Relaxed structures from a DFT study of these cases:
- an O vacancy near the interface of amorphous Al2O3 on amorphous InGaZn4O7
- an O vacancy with added F near the interface of amorphous Al2O3 on amorphous InGaZn4O7

They can include metastable forms and reference structures, such as a clean host or a free molecule. Learned potentials proposed many of the starting structures, and made any amorphous part.

A periodic cell (Al52FGa11In11O154Zn44, net moment 1 μB), relaxed in r2SCAN:
273
Lattice="11 0 0 0 11 0 0 0 25.5228" pbc="T T T"
Al 3.617 1.349 0.041
Zn 3.562 4.393 0.052
Zn 0.552 1.333 0.208
O 5.512 3.892 0.159
O 8.557 7.747 0.165
Al 10.677 4.574 0.351
Zn 2.225 6.977 0.397
Zn 5.085 8.629 0.385
Ga 6.632 0.492 0.523
Zn 10.506 7.895 0.451
O 6.998 9.722 0.581
In 7.554 5.803 0.67
O 3.203 8.849 0.785
Zn 8.605 2.295 1.427
O 2.985 5.599 1.437
O 6 7.194 1.426
O 3.952 1.863 1.697
O 10.412 1.546 1.817
O 6.863 1.357 2.125
O 7.745 3.975 2.051
O 10.85 4.46 2.137
O 0.878 7.593 2.084
In 7.742 8.439 2.128
In 5.693 3.192 2.279
Zn 4.456 6.511 2.391
O 8.678 6.576 2.544
Zn 1.356 5.675 2.595
Zn 2.371 8.889 2.629
Zn 10.69 10.885 2.772
O 9.544 9.333 2.966
O 1.669 10.677 3.018
Ga 3.056 0.956 3.055
Zn 0.323 2.761 3.17
O 4.853 4.866 3.325
Zn 10.499 7.663 3.524
In 8.935 4.801 3.633
O 3.799 7.91 3.625
O 6.965 9.592 3.655
O 2.151 2.415 3.813
O 4.397 10.978 3.838
Zn 6.315 0.631 3.871
O 5.49 2.508 4.389
Zn 5.274 8.963 4.429
O 1.942 5.46 4.461
Ga 8.657 10.009 4.621
O 10.181 3.346 4.705
In 3.418 3.832 4.694
O 10.292 0.158 4.777
Zn 5.746 5.742 4.815
O 0.948 8.401 4.842
O 9.947 6.333 5.031
Zn 2.612 7.285 5.077
Zn 1.078 10.359 5.08
O 7.567 5.008 5.274
O 7.684 0.444 5.363
O 6.36 7.382 5.54
Zn 4.295 0.508 5.722
In 0.362 4.811 5.76
Zn 9.433 1.591 5.887
Ga 8.137 6.858 5.899
O 8.909 8.665 5.873
O 4.66 4.674 6.104
O 2.429 0.208 6.191
In 6.453 3.25 6.179
O 5.109 9.757 6.211
In 10.785 7.973 6.579
O 1.855 3.564 6.655
O 3.261 7.723 6.841
Zn 6.668 10.808 6.922
Zn 1.514 1.644 7.001
O 5.406 1.466 7.05
O 8.203 2.476 7.147
Zn 5.297 8.105 7.177
O 0.586 6.171 7.432
Zn 2.794 9.596 7.428
O 10.705 1.466 7.587
O 0.801 9.4 7.621
O 8.701 6.833 7.738
Zn 4.681 5.123 7.984
O 6.243 4.035 8.239
Zn 2.333 6.805 8.243
Zn 9.704 2.877 8.513
Ga 1.983 3.834 8.512
O 5.609 6.781 8.522
O 6.802 9.744 8.519
Zn 4.231 1.185 8.562
Zn 0.028 10.834 8.625
Zn 6.981 2.313 8.758
Zn 7.305 5.622 8.817
O 2.577 2.127 8.914
Zn 10.258 5.708 8.905
O 3.863 10.303 8.917
O 3.124 5.115 9.146
In 8.337 8.492 9.059
O 0.404 3.989 9.42
O 8.794 4.479 9.353
O 9.502 10.102 9.725
O 2.473 7.681 9.912
O 5.66 1.432 9.953
O 8.563 2.035 10.059
Zn 5.727 10.299 10.118
O 1.168 10.968 10.236
O 10.495 7.073 10.271
O 7.53 7.122 10.441
Zn 5.502 7.348 10.35
In 2.856 9.624 10.66
Ga 8.584 0.37 10.821
In 2.113 1.71 10.963
Ga 8.415 3.656 11.069
Ga 1.133 7.245 11.06
Zn 3.472 5.127 11.201
O 4.802 8.903 11.268
Ga 5.395 2.512 11.393
O 6.615 3.908 11.402
Zn 0.392 4.41 11.362
Zn 10.808 9.956 11.36
O 7.114 10.587 11.508
O 3.707 3.211 11.621
Zn 9.038 6.936 11.674
O 3.433 0.326 11.832
O 9.57 4.883 11.868
O 4.936 6.192 11.912
O 1.212 8.806 12.033
O 1.709 5.752 12.069
O 9.831 0.404 12.164
O 0.719 2.674 12.176
Zn 6.551 5.449 12.61
O 9.405 8.624 12.635
O 8.404 2.516 12.928
Zn 7.722 9.482 12.931
Zn 4.718 7.881 12.964
Ga 10.183 1.967 13.112
O 5.526 1.677 13.204
Al 4.008 0.517 13.443
O 7.991 6.252 13.622
Zn 0.029 8.598 13.663
Zn 9.642 5.281 13.799
O 3.016 7.53 13.88
Ga 7.217 1.681 14.019
Zn 4.233 3.205 14.012
Al 1.989 6.07 13.999
Zn 1.522 2.704 14.149
O 6.397 8.414 14.094
O 2.72 4.43 14.228
O 0.205 6.686 14.204
F 6.1 4.355 14.33
O 4.224 9.979 14.346
O 3.1 1.615 14.369
O 10.533 3.747 14.386
O 0.142 1.255 14.456
O 7.232 10.785 14.559
O 1.24 9.629 14.836
Al 7.581 7.337 14.976
Al 2.852 8.904 14.958
Al 5.792 9.809 15.249
Al 0.358 10.992 15.567
O 7.809 1.859 15.808
O 9.069 7.792 15.859
O 4.303 5.714 16.01
O 1.791 6.012 15.962
Al 0.165 6.732 16.029
O 9.701 10.386 15.979
Al 8.142 0.159 16.087
O 4.662 3.267 16.057
Al 10.753 3.786 16.105
Al 2.924 4.471 16.121
Al 5.864 4.843 16.085
O 6.732 6.452 16.205
O 1.484 3.264 16.254
O 5.355 0.191 16.532
O 10.116 5.428 16.596
O 3.196 8.42 16.605
O 6.451 8.971 16.676
O 7.402 4.215 16.935
Al 9.74 8.936 17.001
O 0.888 0.536 17.074
Al 4.852 1.826 17.063
O 0.348 8.193 17.073
O 9.838 2.9 17.25
Al 3.513 6.493 17.425
Al 1.619 1.999 17.517
Al 7.96 2.585 17.512
Al 8.585 5.374 17.561
O 7.727 0.007 17.795
Al 6.418 7.483 17.776
Al 1.931 8.659 17.85
O 3.302 1.551 17.901
O 3.065 4.714 17.916
Al 6.07 10.277 17.998
O 6.164 2.383 18.177
O 5.039 6.539 18.421
O 7.79 6.621 18.543
O 2.427 7.196 18.635
O 9.483 9.432 18.683
O 2.24 10.054 18.84
O 1.096 2.931 18.92
O 5.92 8.824 19.041
O 8.777 1.915 19.09
Al 10.198 3.074 19.11
O 9.164 4.582 19.108
O 5.1 0.169 19.332
Al 8.944 0.152 19.27
Al 3.337 0.382 19.25
Al 2.503 4.179 19.48
Al 5.74 3.1 19.717
O 6.456 4.697 20.047
O 3.938 3.095 20.091
O 1.129 5.291 20.064
Al 5.19 5.933 20.077
O 0.736 8.42 20.132
Al 10.008 8.51 20.078
Al 8.172 5.635 20.161
O 10.672 0.263 20.264
Al 2.022 6.957 20.341
Al 1.189 10.156 20.423
O 9.329 7.002 20.468
O 3.567 5.575 20.626
Al 5.022 8.646 20.567
O 7.753 10.798 20.57
O 2.446 0.442 20.789
Al 6.111 0.355 20.9
O 10.53 3.031 20.942
O 3.299 8.335 20.979
O 5.911 2.084 21.148
O 5.858 7.166 21.173
Al 0.569 4.364 21.428
Al 10.741 1.434 21.68
O 9.531 9.194 21.654
O 5.287 9.982 21.657
Al 4.25 2.635 21.845
O 2.189 3.757 22.037
O 8.366 5.551 22.026
O 1.827 6.637 22.141
Al 9.027 7.296 22.199
Al 8.404 10.479 22.241
O 0.951 10.073 22.357
O 9.228 1.129 22.528
Al 3.284 5.333 22.51
Al 2.349 0.323 22.588
O 3.965 1.146 22.764
O 4.714 4.089 22.801
Al 2.969 8.068 22.757
O 1.066 1.62 22.935
O 6.826 0.326 22.978
O 10.781 4.813 22.961
O 7.628 7.952 22.996
O 4.211 6.827 23.146
Al 5.973 7.222 23.082
Al 8.949 4.58 23.344
O 10.438 7.492 23.276
O 7.546 3.379 23.39
Al 10.617 9.309 23.383
Al 5.061 10.555 23.394
O 3.253 9.843 23.486
Al 7.889 1.661 23.555
Al 0.819 6.352 23.669
Al 1.647 3.265 23.778
O 8.961 9.948 23.904
Al 6.034 4.22 23.997
O 2.275 5.087 24.084
O 5.747 8.864 24.094
O 6.537 5.882 24.196
O 1.941 7.858 24.234
Al 7.698 8.885 24.564
O 3.033 2.739 24.747
Al 2.118 9.568 25.017
O 5.042 0.406 25.082
O 0.399 3.16 25.105
O 9.07 4.727 25.122
O 0.295 9.531 25.091
O 7.998 1.469 25.277
O 0.335 6.141 25.429
O 2.171 0.325 25.484

A periodic cell (Al52FGa11In11O154Zn44, charge +1), relaxed in r2SCAN:
273
Lattice="11 0 0 0 11 0 0 0 25.5228" pbc="T T T"
O 2.183 0.322 0.006
Zn 3.577 4.396 0.048
Al 3.627 1.351 0.054
Zn 0.56 1.331 0.198
O 5.53 3.902 0.17
O 8.565 7.748 0.173
Al 10.688 4.578 0.356
Zn 2.256 6.964 0.372
Zn 10.521 7.901 0.431
Zn 5.097 8.635 0.382
Ga 6.647 0.498 0.521
O 7.007 9.727 0.584
In 7.562 5.812 0.66
O 3.215 8.84 0.789
Zn 8.618 2.307 1.42
O 2.996 5.6 1.442
O 6.017 7.195 1.434
O 3.963 1.871 1.712
O 10.425 1.56 1.828
O 6.877 1.364 2.129
O 7.765 3.987 2.062
O 10.856 4.471 2.148
O 0.88 7.602 2.091
In 7.752 8.449 2.123
In 5.71 3.197 2.272
Zn 4.464 6.52 2.384
Zn 1.361 5.697 2.582
O 8.709 6.603 2.575
Zn 2.372 8.892 2.618
Zn 10.698 10.894 2.771
O 9.545 9.354 2.963
O 1.672 10.679 3.037
Ga 3.06 0.956 3.055
Zn 0.334 2.772 3.168
O 4.866 4.873 3.319
Zn 10.484 7.667 3.512
In 8.949 4.814 3.638
O 3.801 7.911 3.625
O 6.962 9.592 3.652
O 2.159 2.421 3.818
Zn 6.309 0.632 3.867
O 4.396 10.986 3.85
O 5.498 2.52 4.382
Zn 5.281 8.953 4.43
O 1.954 5.46 4.451
Ga 8.653 10.013 4.611
O 10.2 3.363 4.71
In 3.434 3.837 4.665
O 10.289 0.165 4.782
Zn 5.747 5.739 4.817
O 0.935 8.39 4.845
O 9.96 6.316 5.05
Zn 2.61 7.297 5.071
Zn 1.065 10.345 5.089
O 7.572 5.01 5.276
O 7.678 0.44 5.364
O 6.353 7.374 5.549
Zn 4.281 0.48 5.736
In 0.382 4.817 5.748
O 8.909 8.65 5.838
Zn 9.428 1.573 5.904
Ga 8.129 6.857 5.904
O 4.648 4.666 6.097
O 2.414 0.197 6.2
In 6.448 3.242 6.177
O 5.114 9.746 6.208
In 10.767 7.951 6.576
O 1.83 3.56 6.656
O 3.247 7.724 6.839
Zn 6.664 10.8 6.923
O 5.396 1.458 7.043
Zn 1.51 1.635 7.015
O 8.199 2.475 7.142
Zn 5.292 8.112 7.194
O 0.579 6.154 7.429
Zn 2.761 9.584 7.448
O 10.697 1.465 7.592
O 0.767 9.395 7.607
O 8.716 6.856 7.737
Zn 4.677 5.117 7.98
O 6.242 4.035 8.222
Zn 2.329 6.795 8.238
Zn 9.698 2.868 8.527
Ga 1.975 3.828 8.512
O 5.605 6.773 8.52
O 6.795 9.72 8.51
Zn 4.228 1.177 8.566
Zn 0.018 10.83 8.63
Zn 6.976 2.321 8.762
Zn 7.3 5.622 8.827
O 2.563 2.114 8.889
Zn 10.251 5.705 8.919
O 3.852 10.294 8.912
O 3.115 5.113 9.128
In 8.337 8.491 9.09
O 8.786 4.473 9.346
O 0.394 3.986 9.412
O 9.493 10.109 9.721
O 5.659 1.426 9.947
O 2.448 7.687 9.894
O 8.552 2.035 10.055
Zn 5.723 10.29 10.116
O 1.166 10.964 10.229
O 10.475 7.085 10.264
O 7.524 7.105 10.437
Zn 5.494 7.335 10.351
In 2.852 9.617 10.668
Ga 8.578 0.375 10.828
In 2.111 1.704 10.957
Ga 8.403 3.65 11.078
Ga 1.116 7.25 11.053
Zn 3.463 5.12 11.209
O 4.797 8.894 11.261
Ga 5.381 2.509 11.388
O 6.6 3.909 11.388
Zn 0.386 4.403 11.364
Zn 10.804 9.968 11.373
O 7.114 10.569 11.494
O 3.684 3.199 11.553
Zn 9.027 6.934 11.691
O 3.436 0.323 11.826
O 9.565 4.879 11.859
O 4.929 6.186 11.908
O 1.7 5.751 12.048
O 1.209 8.809 12.026
O 9.83 0.421 12.158
O 0.719 2.672 12.166
Zn 6.539 5.441 12.617
O 9.405 8.638 12.62
O 8.394 2.517 12.914
Zn 7.721 9.489 12.94
Zn 4.72 7.878 12.969
Ga 10.181 1.981 13.123
O 5.521 1.685 13.194
Al 4.01 0.509 13.44
O 7.991 6.256 13.607
Zn 0.024 8.599 13.662
Zn 9.637 5.272 13.796
O 3.01 7.525 13.867
Ga 7.212 1.69 14.021
Al 1.98 6.066 13.99
Zn 1.533 2.695 14.143
Zn 4.251 3.191 14.07
O 6.401 8.411 14.093
O 2.73 4.424 14.211
O 0.188 6.681 14.172
F 6.109 4.354 14.334
O 4.228 9.97 14.342
O 0.157 1.242 14.439
O 3.108 1.606 14.37
O 10.516 3.725 14.374
O 7.229 10.79 14.551
O 1.24 9.618 14.833
Al 7.588 7.335 14.976
Al 2.852 8.892 14.957
Al 5.795 9.807 15.253
Al 0.36 10.987 15.563
O 7.812 1.861 15.802
O 9.095 7.781 15.842
O 1.761 6.003 15.925
O 4.3 5.715 16.008
Al 0.135 6.738 16.004
O 9.701 10.38 15.972
Al 8.143 0.159 16.084
O 4.685 3.264 16.07
Al 10.749 3.776 16.096
Al 2.899 4.496 16.115
Al 5.866 4.843 16.097
O 1.483 3.262 16.242
O 6.736 6.452 16.202
O 5.362 0.185 16.534
O 10.108 5.416 16.574
O 3.203 8.406 16.601
O 6.483 8.973 16.673
O 7.403 4.211 16.945
Al 9.746 8.934 17.001
O 0.891 0.536 17.068
Al 4.863 1.821 17.076
O 0.351 8.185 17.07
O 9.841 2.893 17.249
Al 3.541 6.497 17.44
Al 1.625 1.998 17.509
Al 7.964 2.578 17.518
Al 8.595 5.362 17.566
O 7.735 0.02 17.795
Al 6.438 7.482 17.778
Al 1.934 8.651 17.848
O 3.307 1.55 17.899
O 3.057 4.726 17.907
Al 6.083 10.277 17.999
O 6.173 2.378 18.188
O 5.064 6.526 18.424
O 7.81 6.621 18.539
O 2.445 7.197 18.64
O 9.486 9.432 18.682
O 2.244 10.051 18.834
O 1.104 2.933 18.912
O 5.925 8.82 19.036
O 8.786 1.918 19.1
Al 10.209 3.072 19.112
O 9.183 4.582 19.111
Al 3.341 0.376 19.244
O 5.105 0.166 19.329
Al 8.954 0.155 19.273
Al 2.508 4.178 19.47
Al 5.752 3.105 19.724
O 3.947 3.107 20.088
O 6.473 4.7 20.057
O 1.145 5.288 20.071
Al 5.206 5.935 20.087
O 0.743 8.417 20.131
Al 10.014 8.511 20.078
Al 8.189 5.634 20.164
O 10.68 0.259 20.266
Al 2.034 6.957 20.345
Al 1.198 10.153 20.419
O 9.335 7.005 20.473
O 3.581 5.584 20.634
Al 5.029 8.653 20.569
O 7.759 10.8 20.573
O 2.454 0.443 20.786
Al 6.115 0.359 20.891
O 10.549 3.028 20.946
O 3.305 8.343 20.984
O 5.911 2.085 21.153
O 5.867 7.175 21.179
Al 0.585 4.359 21.433
Al 10.751 1.43 21.683
O 9.54 9.195 21.659
O 5.295 9.99 21.66
Al 4.248 2.643 21.846
O 8.382 5.551 22.034
O 2.207 3.754 22.05
O 1.836 6.638 22.146
Al 9.036 7.298 22.203
Al 8.41 10.481 22.243
O 0.964 10.071 22.356
O 9.238 1.129 22.531
Al 3.296 5.339 22.514
Al 2.36 0.324 22.582
O 3.97 1.152 22.77
O 4.723 4.092 22.811
Al 2.976 8.076 22.758
O 1.074 1.615 22.949
O 6.836 0.328 22.993
O 10.799 4.809 22.971
O 7.638 7.951 23.004
Al 5.98 7.229 23.084
O 4.218 6.836 23.156
Al 8.965 4.578 23.347
O 10.444 7.494 23.288
O 7.559 3.381 23.4
Al 10.625 9.314 23.379
Al 5.071 10.568 23.395
O 3.262 9.852 23.498
Al 7.902 1.662 23.558
Al 0.826 6.354 23.669
Al 1.656 3.265 23.785
O 8.971 9.95 23.909
Al 6.047 4.223 23.998
O 2.289 5.093 24.095
O 5.759 8.871 24.097
O 6.542 5.887 24.205
O 1.945 7.867 24.235
Al 7.706 8.89 24.563
O 3.038 2.739 24.763
Al 2.128 9.574 25.022
O 5.053 0.414 25.093
O 0.407 3.162 25.117
O 9.081 4.731 25.131
O 0.304 9.544 25.093
O 8.017 1.474 25.283
O 0.35 6.144 25.437

A periodic cell (Al52FGa11In11O154Zn44, charge +1), relaxed in r2SCAN:
273
Lattice="11 0 0 0 11 0 0 0 25.5228" pbc="T T T"
Al 3.606 1.353 0.039
Zn 3.524 4.381 0.047
Zn 0.538 1.341 0.196
O 5.487 3.901 0.181
O 8.544 7.744 0.18
Al 10.657 4.572 0.354
Zn 2.216 6.99 0.421
Zn 10.494 7.899 0.449
Zn 5.077 8.652 0.398
Ga 6.628 0.493 0.524
O 6.98 9.72 0.587
In 7.545 5.814 0.677
O 3.195 8.857 0.798
Zn 8.603 2.303 1.424
O 2.971 5.591 1.438
O 6.002 7.197 1.436
O 3.926 1.876 1.699
O 10.411 1.553 1.83
O 6.86 1.368 2.125
O 7.744 3.984 2.066
O 10.829 4.461 2.148
O 0.877 7.592 2.091
In 7.74 8.45 2.129
In 5.685 3.189 2.267
Zn 4.446 6.512 2.369
Zn 1.339 5.678 2.583
O 8.697 6.602 2.58
Zn 2.353 8.903 2.633
Zn 10.711 10.891 2.79
O 9.54 9.357 2.956
O 1.666 10.682 3.039
Ga 3.045 0.952 3.058
Zn 0.327 2.76 3.165
O 4.855 4.869 3.307
Zn 10.47 7.667 3.509
In 8.942 4.805 3.632
O 3.797 7.912 3.604
O 6.959 9.607 3.646
O 2.152 2.425 3.821
O 4.401 10.983 3.824
Zn 6.315 0.632 3.858
O 5.475 2.514 4.386
O 1.952 5.45 4.443
Zn 5.261 8.977 4.398
Ga 8.653 10.018 4.605
O 10.193 3.35 4.708
In 3.438 3.833 4.66
O 10.293 0.161 4.792
Zn 5.755 5.735 4.79
O 0.919 8.367 4.826
O 9.954 6.3 5.042
Zn 2.598 7.293 5.037
Zn 1.032 10.315 5.191
O 7.689 0.461 5.345
O 7.57 4.996 5.273
O 6.367 7.375 5.496
Zn 4.319 0.521 5.708
In 0.376 4.81 5.733
O 8.907 8.643 5.817
Zn 9.441 1.589 5.894
Ga 8.128 6.849 5.899
O 4.666 4.663 6.081
O 2.457 0.237 6.17
In 6.463 3.244 6.178
O 5.137 9.772 6.183
In 10.753 7.929 6.57
O 1.828 3.576 6.653
O 3.274 7.753 6.781
Zn 6.691 10.813 6.912
O 5.424 1.474 7.04
Zn 1.54 1.653 6.987
O 8.217 2.474 7.147
Zn 5.325 8.124 7.129
O 0.592 6.145 7.421
O 0.777 9.48 7.434
Zn 2.814 9.61 7.411
O 10.733 1.498 7.586
O 8.762 6.853 7.721
Zn 4.731 5.148 7.945
O 6.273 4.044 8.236
Zn 2.359 6.812 8.159
O 5.664 6.801 8.446
Zn 9.712 2.852 8.543
Ga 1.966 3.85 8.502
O 6.859 9.738 8.487
Zn 4.253 1.198 8.558
Zn 0.062 10.838 8.588
Zn 7.006 2.321 8.768
O 2.604 2.161 8.898
Zn 7.334 5.614 8.873
Zn 10.266 5.68 8.912
O 3.873 10.322 8.88
O 3.132 5.147 9.041
In 8.38 8.49 9.101
O 8.82 4.441 9.383
O 0.439 4.007 9.489
O 9.592 10.077 9.702
O 2.416 7.775 9.778
O 5.692 1.415 9.941
O 8.592 1.992 10.067
Zn 5.79 10.316 10.095
O 1.204 10.982 10.189
O 10.465 7.062 10.254
Zn 5.556 7.433 10.254
O 7.568 7.087 10.407
In 2.904 9.656 10.656
Ga 8.648 0.324 10.825
In 2.113 1.744 10.936
Ga 1.131 7.266 10.946
Zn 3.532 5.154 11.011
Ga 8.418 3.612 11.116
O 4.829 8.957 11.22
Zn 10.908 9.937 11.329
Ga 5.45 2.474 11.414
O 6.626 3.904 11.416
O 7.245 10.387 11.419
Zn 0.349 4.424 11.461
O 3.748 3.259 11.576
O 4.912 6.272 11.669
Zn 9.018 6.857 11.726
O 3.388 0.38 11.84
O 9.52 4.889 11.95
O 1.759 5.779 11.964
O 1.244 8.758 12.007
O 9.881 0.275 12.188
O 0.724 2.658 12.196
Zn 6.29 5.369 12.722
O 8.5 2.421 12.848
O 9.392 8.443 12.778
Zn 4.804 7.862 12.901
Zn 7.775 9.456 13.002
O 5.668 1.523 13.057
Ga 10.233 1.849 13.102
Al 4.097 0.651 13.401
Zn 4.098 3.582 13.692
Zn 0.065 8.489 13.677
Al 2.124 6.14 13.76
O 7.795 6.12 13.829
Zn 9.165 4.875 13.92
O 3.139 7.589 13.867
Ga 7.274 1.722 14.072
O 6.364 8.434 14.093
Zn 1.521 2.651 14.196
O 5.106 5.101 14.205
O 3.287 1.89 14.273
O 4.228 10.111 14.289
O 10.468 3.714 14.441
O 2.451 4.508 14.369
O 0.578 6.734 14.428
O 0.161 1.227 14.506
F 6.839 3.499 14.533
O 7.244 10.788 14.58
O 1.226 9.665 14.719
Al 2.867 9.029 14.875
Al 7.307 7.267 15.116
Al 5.749 9.88 15.227
Al 0.291 10.893 15.572
Al 6.054 4.676 15.708
O 8.03 1.77 15.875
O 9.654 10.151 15.931
Al 8.153 0.067 16.138
Al 10.777 3.796 16.134
O 4.608 3.536 16.21
Al 2.883 4.291 16.216
O 6.184 6.424 16.198
Al 0.657 6.644 16.186
O 1.47 3.187 16.327
O 2.364 6.077 16.323
O 8.726 7.454 16.277
O 5.379 0.304 16.517
O 3.17 8.798 16.552
O 6.338 8.964 16.644
O 7.673 4.373 16.727
O 10.46 5.464 16.718
O 0.388 8.184 17.045
Al 9.691 8.749 17.038
O 0.835 0.444 17.084
Al 4.849 1.938 17.073
O 9.955 2.9 17.312
Al 8.082 2.711 17.439
Al 8.729 5.628 17.481
Al 1.537 1.914 17.601
Al 3.296 6.27 17.845
Al 6.233 7.444 17.769
Al 1.969 8.844 17.793
O 7.703 10.891 17.834
O 3.283 1.569 17.888
Al 6.005 10.279 17.969
O 6.233 2.522 18.096
O 3.07 4.541 18.074
O 4.907 6.461 18.488
O 7.632 6.604 18.547
O 2.329 7.365 18.706
O 9.534 9.428 18.679
O 2.229 10.133 18.928
O 1.098 2.853 19.04
O 9.178 4.658 19.046
O 5.739 8.813 18.998
O 8.759 1.93 19.059
Al 10.181 3.114 19.141
Al 8.926 0.158 19.248
O 5.126 0.246 19.322
Al 3.352 0.465 19.31
Al 5.809 3.069 19.709
Al 2.498 4.063 19.7
O 6.46 4.672 20.097
O 1.098 5.338 20.06
Al 8.137 5.651 20.113
Al 5.192 5.886 20.147
Al 9.979 8.561 20.118
O 3.992 2.979 20.16
O 10.66 0.295 20.296
O 0.692 8.473 20.261
Al 1.891 7.049 20.4
O 9.27 7.049 20.442
Al 1.178 10.208 20.48
Al 4.959 8.632 20.578
O 7.777 10.774 20.582
O 3.568 5.497 20.657
Al 6.139 0.322 20.878
O 2.456 0.482 20.854
O 10.445 3.093 20.977
O 3.259 8.321 21.028
O 6.025 2.06 21.157
O 5.828 7.171 21.187
Al 0.476 4.448 21.433
O 5.276 9.981 21.643
Al 10.716 1.482 21.691
O 9.52 9.207 21.703
Al 4.406 2.568 21.884
O 2.098 3.812 21.971
O 8.363 5.559 22.006
O 1.799 6.632 22.169
Al 9.009 7.301 22.196
Al 8.406 10.495 22.269
O 0.939 10.116 22.419
Al 3.25 5.313 22.509
Al 2.346 0.347 22.636
O 9.217 1.147 22.553
O 4.006 1.125 22.805
O 4.699 4.059 22.826
Al 2.965 8.054 22.797
O 1.054 1.656 22.941
O 6.823 0.309 23.006
O 10.738 4.846 22.998
O 7.615 7.945 23.012
Al 5.958 7.22 23.095
O 4.197 6.797 23.165
O 10.418 7.499 23.293
O 7.516 3.388 23.409
Al 8.907 4.601 23.351
Al 10.601 9.32 23.404
Al 5.06 10.546 23.398
O 3.252 9.834 23.508
Al 7.87 1.671 23.563
Al 0.792 6.355 23.693
Al 1.62 3.273 23.754
O 8.95 9.957 23.939
Al 6.014 4.225 24.024
O 2.249 5.065 24.078
O 5.731 8.856 24.1
O 6.533 5.881 24.209
O 1.927 7.852 24.26
Al 7.687 8.884 24.569
O 3.01 2.732 24.73
Al 2.106 9.57 25.025
O 5.032 0.396 25.107
O 0.384 3.166 25.11
O 9.045 4.728 25.139
O 0.284 9.528 25.121
O 7.988 1.482 25.286
O 2.156 0.331 25.473
O 0.323 6.14 25.453
